Relaxed structures from a DFT study of an adatom of Pt on free-standing monolayer 2H-MoSe2

They can include metastable forms and reference structures, such as a clean host or a free molecule. Learned potentials proposed many of the starting structures, and made any amorphous part.

A slab (Mo36PtSe72, charge -1, net moment 1 μB), relaxed in r2SCAN+rVV10:
109
Lattice="19.822 0 0 -9.911 17.1663 0 0 0 19" pbc="T T F"
Se 3.31 1.9 7.025
Se 6.61 1.902 7.026
Se 9.909 1.902 7.027
Se 13.209 1.9 7.025
Se 1.648 4.778 7.026
Se 4.954 4.767 7.026
Se 8.26 4.766 7.026
Se 11.565 4.767 7.027
Se 14.87 4.778 7.027
Se -3.299 7.622 7.041
Se -0.006 7.622 7.041
Se 3.299 7.633 7.027
Se 6.605 7.629 7.024
Se 9.913 7.628 7.024
Se 13.218 7.633 7.028
Se -4.952 10.49 7.032
Se -1.652 10.488 7.035
Se 1.648 10.491 7.032
Se 4.949 10.49 7.024
Se 8.259 10.49 7.022
Se 11.569 10.489 7.024
Se 6.597 13.349 7.02
Se 9.921 13.349 7.02
Se -6.61 13.358 7.036
Se -3.304 13.351 7.033
Se 0.001 13.352 7.034
Se 3.306 13.358 7.036
Se -4.963 16.212 7.037
Se -1.651 16.21 7.032
Se 1.66 16.212 7.038
Se -0.011 1.902 7.075
Se 16.53 1.902 7.076
Se -1.652 4.747 7.065
Se -8.277 16.223 7.059
Se 4.975 16.224 7.062
Se 8.26 16.227 7.072
Mo 3.303 0.001 8.699
Mo 13.216 0.001 8.7
Mo 16.526 0.002 8.745
Mo 19.818 0.002 8.743
Mo 1.676 2.875 8.667
Mo 4.962 2.858 8.681
Mo 8.259 2.859 8.684
Mo 11.558 2.857 8.683
Mo 14.842 2.874 8.667
Mo 18.171 2.855 8.747
Mo 0.001 5.72 8.703
Mo 3.304 5.728 8.682
Mo 6.608 5.722 8.68
Mo 9.91 5.722 8.681
Mo 13.214 5.728 8.683
Mo 16.518 5.72 8.704
Mo -4.955 8.584 8.69
Mo -1.652 8.585 8.696
Mo 1.651 8.584 8.689
Mo 4.954 8.584 8.682
Mo 8.259 8.582 8.678
Mo 11.564 8.583 8.682
Mo -6.606 11.444 8.686
Mo -3.303 11.445 8.69
Mo -0.001 11.445 8.69
Mo 3.302 11.444 8.686
Mo 6.602 11.44 8.677
Mo 9.916 11.439 8.677
Mo -8.261 14.305 8.697
Mo -4.953 14.303 8.692
Mo -1.652 14.304 8.69
Mo 1.65 14.304 8.692
Mo 4.958 14.304 8.697
Mo 8.259 14.277 8.662
Mo -3.303 17.165 8.687
Mo 0 17.164 8.688
Se 3.31 1.915 10.344
Se 6.609 1.907 10.342
Se 9.91 1.907 10.343
Se 13.21 1.915 10.346
Se 1.663 4.768 10.347
Se 4.957 4.769 10.336
Se 8.259 4.769 10.338
Se 11.562 4.768 10.337
Se 14.856 4.767 10.347
Se 3.305 7.631 10.343
Se 6.608 7.629 10.337
Se 9.91 7.63 10.337
Se 13.212 7.631 10.344
Se -4.957 10.491 10.345
Se -1.652 10.493 10.35
Se 1.652 10.491 10.345
Se 4.956 10.49 10.34
Se 8.259 10.49 10.332
Se 11.562 10.489 10.34
Se -6.607 13.349 10.347
Se 3.303 13.349 10.348
Se 6.613 13.341 10.341
Se 9.906 13.341 10.34
Se -3.303 13.351 10.348
Se -0.001 13.351 10.348
Se -4.953 16.212 10.348
Se -1.652 16.212 10.345
Se 1.65 16.212 10.349
Se 0.015 1.914 10.44
Se 16.505 1.913 10.442
Se -1.652 4.778 10.38
Se -3.306 7.632 10.353
Se 0.002 7.632 10.352
Se -8.25 16.205 10.374
Se 4.948 16.205 10.374
Se 8.26 16.193 10.436
Pt 18.176 0.95 11.98

A slab (Mo36PtSe72, charge -2), relaxed in r2SCAN+rVV10:
109
Lattice="19.822 0 0 -9.911 17.1663 0 0 0 19" pbc="T T F"
Se -0.026 1.892 7.045
Se 3.305 1.895 6.979
Se 6.608 1.896 6.979
Se 9.91 1.896 6.978
Se 13.213 1.895 6.978
Se 16.544 1.892 7.045
Se -1.651 4.732 7.037
Se 1.642 4.775 6.979
Se 4.949 4.764 6.974
Se 8.259 4.763 6.97
Se 11.57 4.764 6.974
Se 14.877 4.775 6.978
Se -3.294 7.618 7.001
Se -0.009 7.618 7.001
Se 3.295 7.635 6.978
Se 6.603 7.632 6.97
Se 9.916 7.631 6.97
Se 13.224 7.635 6.978
Se -4.949 10.494 6.993
Se -1.652 10.49 6.998
Se 1.646 10.494 6.993
Se 4.946 10.495 6.979
Se 8.259 10.498 6.974
Se 11.573 10.495 6.978
Se -6.612 13.365 7.002
Se -3.304 13.351 6.999
Se 0 13.351 6.998
Se 3.308 13.364 7.001
Se 6.596 13.356 6.978
Se 9.922 13.356 6.979
Se -8.29 16.23 7.037
Se -4.969 16.209 7.002
Se -1.652 16.205 6.993
Se 1.666 16.209 7.001
Se 4.987 16.23 7.037
Se 8.259 16.242 7.045
Mo 1.669 2.871 8.611
Mo 4.961 2.856 8.631
Mo 8.259 2.857 8.631
Mo 11.558 2.855 8.63
Mo 14.848 2.871 8.611
Mo 3.302 5.728 8.631
Mo 6.608 5.722 8.623
Mo 9.911 5.722 8.623
Mo 13.217 5.728 8.63
Mo -4.952 8.584 8.645
Mo 1.649 8.584 8.646
Mo 4.953 8.584 8.631
Mo 8.259 8.582 8.623
Mo 11.566 8.584 8.631
Mo -6.604 11.445 8.646
Mo 3.301 11.445 8.646
Mo 6.601 11.442 8.631
Mo 9.918 11.442 8.631
Mo 8.259 14.285 8.612
Mo -3.303 17.163 8.646
Mo 0 17.162 8.646
Mo 3.301 0.006 8.663
Mo 13.217 0.006 8.663
Mo 16.537 0.01 8.736
Mo 19.804 0.01 8.736
Mo 18.171 2.839 8.736
Mo 0.005 5.716 8.663
Mo 16.514 5.716 8.663
Mo -1.652 8.587 8.657
Mo -3.301 11.445 8.654
Mo -0.002 11.445 8.654
Mo -4.951 14.302 8.658
Mo -1.652 14.302 8.654
Mo 1.648 14.303 8.657
Mo 4.963 14.303 8.663
Mo 11.556 14.304 8.663
Se 3.303 1.924 10.301
Se 6.608 1.91 10.294
Se 9.911 1.91 10.294
Se 13.216 1.923 10.301
Se -1.652 4.782 10.348
Se 1.666 4.759 10.302
Se 4.958 4.769 10.28
Se 8.259 4.771 10.282
Se 11.562 4.769 10.279
Se 14.853 4.758 10.301
Se -3.307 7.628 10.31
Se 0.004 7.628 10.31
Se 3.307 7.628 10.294
Se 6.61 7.627 10.282
Se 9.909 7.627 10.281
Se 13.212 7.628 10.294
Se -4.958 10.489 10.304
Se -1.652 10.493 10.315
Se 1.654 10.489 10.304
Se 4.958 10.488 10.294
Se 8.259 10.488 10.28
Se 11.56 10.488 10.294
Se -6.609 13.348 10.31
Se -3.301 13.35 10.315
Se -0.002 13.35 10.315
Se 3.306 13.348 10.31
Se 6.622 13.344 10.302
Se 9.896 13.344 10.301
Se -8.246 16.205 10.348
Se -4.954 16.216 10.31
Se -1.652 16.215 10.304
Se 1.651 16.216 10.31
Se 4.943 16.205 10.348
Se 0.002 1.908 10.452
Se 16.516 1.908 10.452
Se 8.259 16.21 10.451
Pt 18.172 0.956 12.03

A slab (Mo36PtSe72, charge -2), relaxed in r2SCAN+rVV10:
109
Lattice="19.822 0 0 -9.911 17.1663 0 0 0 19" pbc="T T F"
Se 6.599 1.904 7.112
Se 9.911 1.905 7.106
Se 13.223 1.904 7.112
Se -1.648 4.75 7.133
Se 1.648 4.75 7.133
Se 4.949 4.762 7.112
Se 8.257 4.767 7.103
Se 11.565 4.767 7.103
Se 14.873 4.762 7.112
Se -3.301 7.625 7.108
Se 0 7.621 7.115
Se 3.301 7.625 7.108
Se 6.606 7.63 7.106
Se 9.911 7.631 7.103
Se 13.216 7.63 7.106
Se -4.957 10.494 7.108
Se -1.651 10.49 7.105
Se 1.652 10.49 7.106
Se 4.957 10.494 7.108
Se 8.261 10.498 7.111
Se 11.561 10.498 7.111
Se -6.621 13.364 7.132
Se -3.31 13.355 7.115
Se 0 13.351 7.105
Se 3.31 13.355 7.115
Se 6.621 13.364 7.132
Se -4.973 16.217 7.132
Se -1.657 16.211 7.108
Se 1.657 16.211 7.108
Se 4.973 16.218 7.132
Se 0 1.865 7.202
Se 3.288 1.898 7.157
Se 16.534 1.898 7.158
Se 9.911 13.369 7.157
Se -8.296 16.233 7.202
Se 8.296 16.233 7.202
Mo 6.614 0.001 8.772
Mo 13.208 0.001 8.772
Mo -1.641 2.871 8.816
Mo 1.641 2.871 8.816
Mo 4.97 2.869 8.775
Mo 8.256 2.861 8.761
Mo 11.566 2.861 8.761
Mo 14.852 2.869 8.775
Mo 0 5.722 8.783
Mo 3.308 5.726 8.772
Mo 6.606 5.718 8.761
Mo 9.911 5.721 8.757
Mo 13.216 5.718 8.761
Mo 16.514 5.726 8.772
Mo -4.949 8.586 8.761
Mo -1.654 8.587 8.764
Mo 1.654 8.587 8.764
Mo 4.949 8.586 8.761
Mo 8.261 8.585 8.761
Mo 11.56 8.585 8.761
Mo -3.301 11.439 8.764
Mo 0 11.444 8.762
Mo 3.301 11.439 8.764
Mo 6.606 11.437 8.772
Mo 9.911 11.427 8.774
Mo 13.216 11.437 8.772
Mo -8.244 14.309 8.815
Mo -4.955 14.304 8.782
Mo -1.647 14.304 8.764
Mo 1.647 14.304 8.764
Mo 4.955 14.305 8.782
Mo 8.244 14.309 8.816
Mo -6.604 17.15 8.816
Mo 0 17.159 8.76
Mo 6.604 17.15 8.816
Mo 0 -0.001 8.901
Se 6.614 1.91 10.427
Se 9.911 1.907 10.415
Se 13.207 1.91 10.427
Se 4.962 4.772 10.428
Se 8.261 4.769 10.415
Se 11.56 4.769 10.415
Se 14.86 4.772 10.428
Se -3.304 7.636 10.422
Se 0 7.639 10.426
Se 3.304 7.636 10.422
Se 6.608 7.629 10.415
Se 9.911 7.626 10.415
Se 13.214 7.629 10.415
Se -4.95 10.486 10.421
Se -1.649 10.492 10.421
Se 1.649 10.492 10.421
Se 4.95 10.486 10.422
Se 8.259 10.482 10.427
Se 11.563 10.482 10.427
Se -6.585 13.329 10.449
Se -3.295 13.346 10.425
Se 0 13.348 10.421
Se 3.295 13.346 10.425
Se 6.585 13.329 10.45
Se -4.926 16.203 10.45
Se -1.646 16.209 10.421
Se 1.645 16.209 10.422
Se 4.926 16.203 10.45
Se 3.317 1.914 10.461
Se 16.505 1.914 10.461
Se -1.66 4.798 10.45
Se 1.659 4.798 10.45
Se 9.911 13.335 10.46
Se 0 2.019 10.589
Se -8.162 16.156 10.588
Se 8.162 16.156 10.588
Pt 0 -0.001 11.897

A slab (Mo36PtSe72, charge -2, net moment 2 μB), relaxed in r2SCAN+rVV10:
109
Lattice="19.822 0 0 -9.911 17.1663 0 0 0 19" pbc="T T F"
Se 3.308 1.898 7.023
Se 6.608 1.9 7.021
Se 9.911 1.899 7.021
Se 13.212 1.898 7.024
Se 1.645 4.774 7.024
Se 4.951 4.764 7.018
Se 8.26 4.765 7.014
Se 11.567 4.766 7.018
Se 14.873 4.775 7.024
Se -3.298 7.621 7.039
Se -0.006 7.62 7.04
Se 3.299 7.634 7.021
Se 6.604 7.631 7.014
Se 9.914 7.63 7.014
Se 13.222 7.633 7.021
Se -4.951 10.491 7.032
Se -1.651 10.489 7.036
Se 1.648 10.492 7.032
Se 4.949 10.492 7.02
Se 8.26 10.495 7.018
Se 11.57 10.493 7.021
Se -6.61 13.36 7.038
Se -3.305 13.352 7.036
Se 0.001 13.351 7.036
Se 3.309 13.361 7.039
Se 6.599 13.354 7.023
Se 9.921 13.352 7.022
Se -4.965 16.21 7.038
Se -1.651 16.208 7.032
Se 1.662 16.212 7.039
Se -0.012 1.899 7.079
Se 16.53 1.9 7.078
Se -1.651 4.743 7.064
Se -8.281 16.225 7.066
Se 4.977 16.224 7.064
Se 8.259 16.227 7.078
Mo 3.302 0.003 8.699
Mo 6.607 -0.002 8.684
Mo 9.912 -0.002 8.684
Mo 13.218 0.002 8.699
Mo 16.524 0.004 8.748
Mo 19.815 0.004 8.748
Mo 1.677 2.873 8.667
Mo 4.961 2.856 8.674
Mo 8.26 2.859 8.673
Mo 11.558 2.858 8.674
Mo 14.843 2.875 8.667
Mo 18.169 2.853 8.748
Mo 0.001 5.717 8.7
Mo 3.303 5.728 8.674
Mo 6.609 5.722 8.667
Mo 9.911 5.722 8.667
Mo 13.214 5.727 8.674
Mo 16.518 5.718 8.699
Mo -4.954 8.583 8.684
Mo -1.653 8.584 8.693
Mo 1.652 8.582 8.684
Mo 4.954 8.584 8.672
Mo 8.26 8.581 8.667
Mo 11.565 8.583 8.672
Mo -6.606 11.445 8.684
Mo -3.302 11.444 8.69
Mo -0.001 11.444 8.69
Mo 3.304 11.443 8.684
Mo 6.602 11.442 8.673
Mo 9.917 11.441 8.673
Mo -4.955 14.304 8.692
Mo -1.651 14.303 8.69
Mo 1.651 14.305 8.693
Mo 4.96 14.307 8.699
Mo 8.262 14.278 8.666
Mo 11.56 14.304 8.699
Se 3.313 1.917 10.341
Se 6.61 1.91 10.332
Se 9.909 1.91 10.332
Se 13.208 1.918 10.34
Se 1.665 4.769 10.34
Se 4.959 4.769 10.322
Se 8.26 4.77 10.322
Se 11.559 4.77 10.323
Se 14.854 4.769 10.34
Se -3.307 7.631 10.346
Se 0.003 7.63 10.345
Se 3.309 7.63 10.332
Se 6.609 7.628 10.322
Se 9.909 7.627 10.322
Se 13.211 7.63 10.332
Se -4.957 10.488 10.339
Se -1.651 10.491 10.346
Se 1.654 10.489 10.339
Se 4.958 10.486 10.332
Se 8.26 10.486 10.322
Se 11.561 10.486 10.332
Se -6.606 13.348 10.346
Se -0.001 13.35 10.346
Se 3.305 13.348 10.345
Se 6.613 13.34 10.339
Se 9.907 13.338 10.34
Se -3.303 13.351 10.346
Se -4.952 16.213 10.346
Se -1.651 16.214 10.34
Se 1.649 16.214 10.346
Se 0.018 1.916 10.438
Se 16.5 1.917 10.438
Se -1.651 4.778 10.375
Se -8.25 16.207 10.374
Se 4.947 16.206 10.375
Se 8.259 16.192 10.438
Pt 18.178 0.957 11.986

A slab (Mo36PtSe72, charge -2, net moment 2 μB), relaxed in r2SCAN+rVV10:
109
Lattice="19.822 0 0 -9.911 17.1663 0 0 0 19" pbc="T T F"
Se 9.911 1.906 7.143
Se 8.256 4.765 7.143
Se 11.566 4.766 7.143
Se -3.301 7.625 7.144
Se 3.301 7.625 7.144
Se 6.607 7.628 7.143
Se 9.911 7.632 7.143
Se 13.215 7.628 7.143
Se -4.957 10.493 7.144
Se -1.653 10.489 7.141
Se 1.653 10.489 7.141
Se 4.957 10.493 7.144
Se 0 13.352 7.141
Se -1.656 16.211 7.144
Se 1.656 16.211 7.144
Se 3.291 1.899 7.191
Se 6.599 1.904 7.154
Se 13.223 1.904 7.154
Se 16.531 1.899 7.191
Se -1.649 4.753 7.17
Se 1.649 4.753 7.17
Se 4.95 4.761 7.154
Se 14.872 4.761 7.154
Se 0 7.62 7.151
Se 8.262 10.498 7.154
Se 11.56 10.498 7.154
Se -6.618 13.36 7.17
Se -3.311 13.354 7.151
Se 3.311 13.354 7.151
Se 6.618 13.361 7.17
Se 9.911 13.365 7.191
Se -4.97 16.216 7.17
Se 4.97 16.216 7.17
Se 0 1.867 7.263
Se -8.293 16.232 7.263
Se 8.294 16.231 7.263
Mo 4.961 2.863 8.819
Mo 8.259 2.859 8.799
Mo 11.563 2.859 8.799
Mo 14.861 2.863 8.819
Mo -3.306 5.728 8.809
Mo 0 5.725 8.82
Mo 3.306 5.728 8.809
Mo 6.607 5.721 8.799
Mo 9.911 5.721 8.795
Mo 13.215 5.721 8.799
Mo -4.953 8.583 8.796
Mo -1.652 8.584 8.798
Mo 1.652 8.585 8.798
Mo 4.954 8.583 8.796
Mo 8.258 8.583 8.799
Mo 11.564 8.582 8.799
Mo -6.602 11.438 8.809
Mo -3.301 11.442 8.798
Mo 0 11.443 8.795
Mo 3.302 11.442 8.798
Mo 6.602 11.438 8.809
Mo 9.911 11.437 8.819
Mo -4.952 14.302 8.82
Mo -1.65 14.303 8.798
Mo 1.65 14.303 8.798
Mo 4.952 14.302 8.82
Mo -3.296 17.164 8.809
Mo 0 17.163 8.796
Mo 3.296 17.163 8.809
Mo 3.326 0.001 8.855
Mo 16.497 0.001 8.855
Mo 1.665 2.878 8.855
Mo 18.157 2.878 8.855
Mo 8.25 14.284 8.855
Mo 11.572 14.284 8.855
Mo 0 -0.001 8.957
Se 3.323 1.917 10.504
Se 6.618 1.907 10.463
Se 9.911 1.906 10.451
Se 13.204 1.907 10.463
Se 16.499 1.917 10.504
Se -1.663 4.802 10.485
Se 1.664 4.802 10.486
Se 4.961 4.776 10.463
Se 8.261 4.768 10.45
Se 11.561 4.768 10.45
Se 14.86 4.776 10.463
Se -3.304 7.638 10.456
Se 0 7.642 10.459
Se 3.305 7.638 10.456
Se 6.607 7.629 10.451
Se 9.911 7.627 10.45
Se 13.215 7.628 10.451
Se -4.948 10.484 10.456
Se -1.65 10.49 10.452
Se 1.65 10.491 10.452
Se 4.948 10.484 10.456
Se 8.254 10.479 10.463
Se 11.568 10.48 10.463
Se -6.583 13.323 10.486
Se -3.292 13.344 10.46
Se 0 13.348 10.452
Se 3.292 13.343 10.459
Se 6.583 13.323 10.486
Se 9.911 13.329 10.504
Se -4.92 16.204 10.485
Se -1.643 16.207 10.456
Se 1.643 16.208 10.456
Se 4.919 16.204 10.485
Se 0 2.053 10.61
Se -8.132 16.138 10.61
Se 8.132 16.138 10.61
Pt 0 -0.001 11.859

A slab (Mo36PtSe72, charge +2, net moment 2 μB), relaxed in HSE06:
109
Lattice="19.6876 0 0 -9.8438 17.05 0 0 0 19" pbc="T T F"
Se 3.269 1.887 7.236
Se 6.55 1.892 7.189
Se 9.838 1.895 7.17
Se 13.13 1.896 7.183
Se 16.405 1.887 7.211
Se -1.639 4.72 7.202
Se 1.64 4.713 7.209
Se 4.914 4.725 7.188
Se 8.199 4.733 7.167
Se 11.48 4.731 7.161
Se 14.761 4.729 7.178
Se -3.28 7.574 7.16
Se 0.001 7.568 7.176
Se 3.283 7.574 7.173
Se 6.56 7.572 7.17
Se 9.837 7.575 7.161
Se 13.124 7.576 7.159
Se -4.925 10.422 7.161
Se -1.636 10.422 7.164
Se 1.649 10.42 7.171
Se 4.926 10.426 7.174
Se 8.207 10.422 7.182
Se 11.477 10.418 7.178
Se -6.576 13.27 7.203
Se -3.29 13.267 7.177
Se 0.005 13.268 7.171
Se 3.304 13.274 7.187
Se 6.591 13.276 7.223
Se 9.837 13.263 7.21
Se -4.943 16.114 7.21
Se -1.643 16.106 7.174
Se 1.649 16.103 7.175
Se 4.95 16.119 7.224
Se -0.003 1.851 7.309
Se -8.242 16.121 7.31
Se 8.244 16.126 7.314
Mo 9.847 0 8.824
Mo 13.112 0.009 8.842
Mo 8.2 2.844 8.826
Mo 11.48 2.843 8.823
Mo 0.002 5.688 8.848
Mo 3.283 5.691 8.841
Mo 6.563 5.679 8.826
Mo 9.844 5.683 8.815
Mo 13.113 5.685 8.816
Mo 16.395 5.694 8.828
Mo -4.919 8.526 8.811
Mo -1.645 8.527 8.817
Mo 1.643 8.524 8.824
Mo 4.924 8.528 8.823
Mo 8.203 8.519 8.822
Mo 11.481 8.513 8.816
Mo 6.564 11.35 8.841
Mo -3.282 11.362 8.818
Mo 0.005 11.37 8.819
Mo 3.285 11.371 8.829
Mo 9.845 11.359 8.85
Mo 13.128 11.351 8.828
Mo -4.918 14.208 8.85
Mo -1.641 14.21 8.825
Mo 1.647 14.209 8.829
Mo -3.274 17.047 8.842
Mo 3.298 0.008 8.906
Mo 16.405 0.042 8.909
Mo 4.927 2.844 8.86
Mo 14.76 2.846 8.85
Mo 17.999 2.849 8.887
Mo 1.657 2.854 8.905
Mo 4.93 14.213 8.863
Mo 8.24 14.184 8.908
Mo 11.466 14.162 8.888
Mo 9.838 17.046 8.993
Se 3.312 1.913 10.544
Se 6.582 1.894 10.495
Se 9.841 1.896 10.475
Se 13.103 1.905 10.491
Se 8.209 4.739 10.475
Se 11.478 4.739 10.472
Se -1.668 4.784 10.502
Se 1.655 4.783 10.516
Se 4.931 4.753 10.494
Se 14.746 4.759 10.481
Se -3.288 7.59 10.473
Se -0.005 7.597 10.481
Se 3.286 7.593 10.482
Se 6.563 7.574 10.475
Se 9.843 7.57 10.472
Se 13.126 7.578 10.465
Se -4.914 10.407 10.473
Se -1.637 10.421 10.468
Se 1.64 10.42 10.474
Se 4.914 10.41 10.485
Se 8.202 10.393 10.49
Se 11.494 10.39 10.481
Se -6.536 13.213 10.502
Se -3.268 13.247 10.482
Se 6.55 13.217 10.514
Se 0.001 13.26 10.475
Se 3.274 13.257 10.493
Se -4.874 16.092 10.517
Se -1.625 16.099 10.483
Se 1.629 16.1 10.485
Se 4.878 16.113 10.514
Se 16.365 1.931 10.55
Se -0.029 2.088 10.609
Se 9.855 13.206 10.55
Se -8.051 15.978 10.612
Se 8.04 16.006 10.662
Pt 9.837 17.044 11.841

A slab (Mo36PtSe72), relaxed in HSE06:
109
Lattice="19.6876 0 0 -9.8438 17.05 0 0 0 19" pbc="T T F"
Se 6.553 1.896 7.208
Se 9.844 1.897 7.191
Se 13.135 1.896 7.208
Se -1.638 4.72 7.229
Se 1.638 4.72 7.23
Se 4.918 4.728 7.209
Se 8.202 4.735 7.192
Se 11.486 4.735 7.192
Se 14.77 4.727 7.209
Se -3.28 7.573 7.193
Se 0 7.566 7.201
Se 3.281 7.574 7.193
Se 6.564 7.577 7.192
Se 9.844 7.579 7.192
Se 13.124 7.576 7.191
Se -4.925 10.421 7.191
Se -1.641 10.418 7.186
Se 1.642 10.418 7.187
Se 4.925 10.421 7.192
Se 8.209 10.427 7.208
Se 11.479 10.427 7.207
Se -6.575 13.271 7.226
Se -3.291 13.266 7.198
Se 0.001 13.262 7.186
Se 3.291 13.266 7.2
Se 6.576 13.271 7.228
Se -4.937 16.109 7.226
Se -1.644 16.104 7.191
Se 1.645 16.104 7.191
Se 4.937 16.109 7.228
Se 0 1.848 7.345
Se 3.27 1.889 7.252
Se 16.418 1.888 7.253
Se 9.844 13.274 7.251
Se -8.244 16.127 7.343
Se 8.244 16.127 7.344
Mo 9.844 -0.001 8.839
Mo 8.206 2.843 8.845
Mo 11.482 2.843 8.845
Mo 6.565 5.685 8.846
Mo 9.844 5.683 8.84
Mo 13.123 5.685 8.845
Mo -4.921 8.525 8.84
Mo -1.641 8.527 8.842
Mo 1.642 8.527 8.842
Mo 4.922 8.525 8.841
Mo 8.203 8.522 8.845
Mo 11.485 8.522 8.844
Mo -3.279 11.365 8.84
Mo 0 11.367 8.835
Mo 3.28 11.365 8.841
Mo -1.638 14.208 8.839
Mo 1.638 14.208 8.84
Mo 3.312 0.01 8.917
Mo 6.574 -0.001 8.855
Mo 13.114 -0.001 8.856
Mo 16.376 0.01 8.918
Mo 4.927 2.845 8.876
Mo 14.76 2.845 8.877
Mo 1.665 2.863 8.919
Mo 18.023 2.863 8.919
Mo -3.286 5.693 8.858
Mo 0 5.688 8.872
Mo 3.286 5.694 8.858
Mo -6.556 11.357 8.855
Mo 6.556 11.357 8.856
Mo 9.844 11.361 8.875
Mo -4.917 14.206 8.868
Mo 4.918 14.206 8.87
Mo 8.197 14.177 8.917
Mo 11.492 14.177 8.916
Mo 0 -0.001 9.04
Se 6.582 1.895 10.507
Se 9.844 1.893 10.492
Se 13.106 1.896 10.508
Se 8.208 4.738 10.493
Se 11.48 4.738 10.493
Se -1.66 4.785 10.533
Se 1.66 4.784 10.533
Se 4.933 4.751 10.509
Se 14.755 4.752 10.508
Se -3.284 7.593 10.497
Se 0 7.596 10.501
Se 3.284 7.592 10.497
Se 6.562 7.578 10.493
Se 9.844 7.573 10.493
Se 13.126 7.579 10.492
Se -4.911 10.41 10.495
Se -1.637 10.422 10.488
Se 1.637 10.422 10.489
Se 4.911 10.41 10.497
Se 8.196 10.402 10.507
Se 11.493 10.403 10.507
Se -6.529 13.22 10.53
Se 6.53 13.22 10.531
Se -3.265 13.252 10.498
Se 0 13.257 10.488
Se 3.265 13.252 10.499
Se -4.87 16.094 10.53
Se -1.627 16.098 10.495
Se 1.626 16.098 10.495
Se 4.87 16.094 10.531
Se 3.31 1.91 10.557
Se 16.378 1.91 10.557
Se 0 2.091 10.65
Se 9.845 13.228 10.555
Se -8.03 16.003 10.648
Se 8.031 16.003 10.649
Pt -9.843 17.048 11.814

A slab (Mo36PtSe72, charge -1, net moment 1 μB), relaxed in HSE06:
109
Lattice="19.6876 0 0 -9.8438 17.05 0 0 0 19" pbc="T T F"
Se 9.844 1.894 7.141
Se 8.202 4.736 7.141
Se 11.486 4.736 7.141
Se -3.279 7.578 7.143
Se 0 7.572 7.148
Se 3.279 7.578 7.143
Se 6.562 7.579 7.141
Se 9.844 7.58 7.141
Se 13.126 7.579 7.141
Se -4.921 10.422 7.143
Se -1.64 10.42 7.141
Se 1.641 10.42 7.141
Se 4.922 10.422 7.143
Se -3.286 13.265 7.149
Se 0 13.261 7.141
Se 3.287 13.265 7.148
Se -1.642 16.102 7.143
Se 1.642 16.102 7.143
Se 0 1.861 7.248
Se 3.275 1.891 7.18
Se 6.556 1.894 7.152
Se 13.132 1.894 7.152
Se 16.414 1.891 7.18
Se -1.638 4.726 7.165
Se 1.639 4.726 7.165
Se 4.918 4.731 7.152
Se 14.77 4.732 7.152
Se 8.206 10.426 7.152
Se 11.482 10.426 7.152
Se -6.57 13.269 7.165
Se 6.57 13.269 7.165
Se 9.844 13.27 7.18
Se -8.232 16.12 7.248
Se -4.932 16.106 7.165
Se 4.932 16.106 7.165
Se 8.232 16.12 7.248
Mo 3.309 0.012 8.839
Mo 9.844 -0.001 8.791
Mo 16.379 0.012 8.839
Mo 4.927 2.845 8.811
Mo 8.206 2.842 8.792
Mo 11.482 2.842 8.792
Mo 14.761 2.845 8.811
Mo 1.664 2.861 8.839
Mo 18.024 2.861 8.839
Mo -3.282 5.694 8.8
Mo 0 5.69 8.811
Mo 3.283 5.694 8.8
Mo 6.564 5.686 8.792
Mo 9.844 5.684 8.789
Mo 13.124 5.686 8.792
Mo -4.92 8.526 8.791
Mo -1.64 8.529 8.793
Mo 1.64 8.529 8.793
Mo 4.921 8.526 8.791
Mo 8.202 8.524 8.792
Mo 11.486 8.524 8.792
Mo -6.555 11.361 8.8
Mo -3.278 11.366 8.793
Mo 0 11.367 8.79
Mo 3.278 11.366 8.793
Mo 6.555 11.361 8.8
Mo 9.844 11.362 8.811
Mo -4.916 14.206 8.811
Mo -1.638 14.207 8.793
Mo 1.638 14.207 8.793
Mo 4.916 14.206 8.811
Mo 8.199 14.179 8.839
Mo 11.489 14.179 8.839
Mo -3.272 17.047 8.8
Mo 3.272 17.047 8.8
Mo 0 0 8.931
Se 6.574 1.895 10.449
Se 9.844 1.894 10.441
Se 13.114 1.895 10.449
Se 4.928 4.746 10.449
Se 8.205 4.738 10.439
Se 11.483 4.738 10.439
Se 14.76 4.746 10.449
Se -3.282 7.588 10.445
Se 0 7.591 10.448
Se 3.282 7.588 10.445
Se 6.562 7.579 10.441
Se 9.844 7.576 10.439
Se 13.126 7.579 10.441
Se -4.914 10.414 10.445
Se -1.638 10.421 10.442
Se 1.638 10.421 10.442
Se 4.914 10.414 10.445
Se 8.198 10.41 10.449
Se 11.49 10.41 10.449
Se -3.27 13.255 10.448
Se 0 13.259 10.442
Se 3.271 13.255 10.448
Se -1.632 16.099 10.445
Se 1.632 16.099 10.445
Se 3.304 1.908 10.487
Se 16.384 1.908 10.487
Se -1.651 4.768 10.468
Se 1.652 4.768 10.468
Se -6.541 13.237 10.468
Se 6.541 13.237 10.468
Se 9.844 13.236 10.487
Se -4.889 16.097 10.468
Se 4.889 16.097 10.468
Se 0 2.036 10.579
Se -8.081 16.033 10.579
Se 8.081 16.033 10.579
Pt -0.001 0.001 11.859
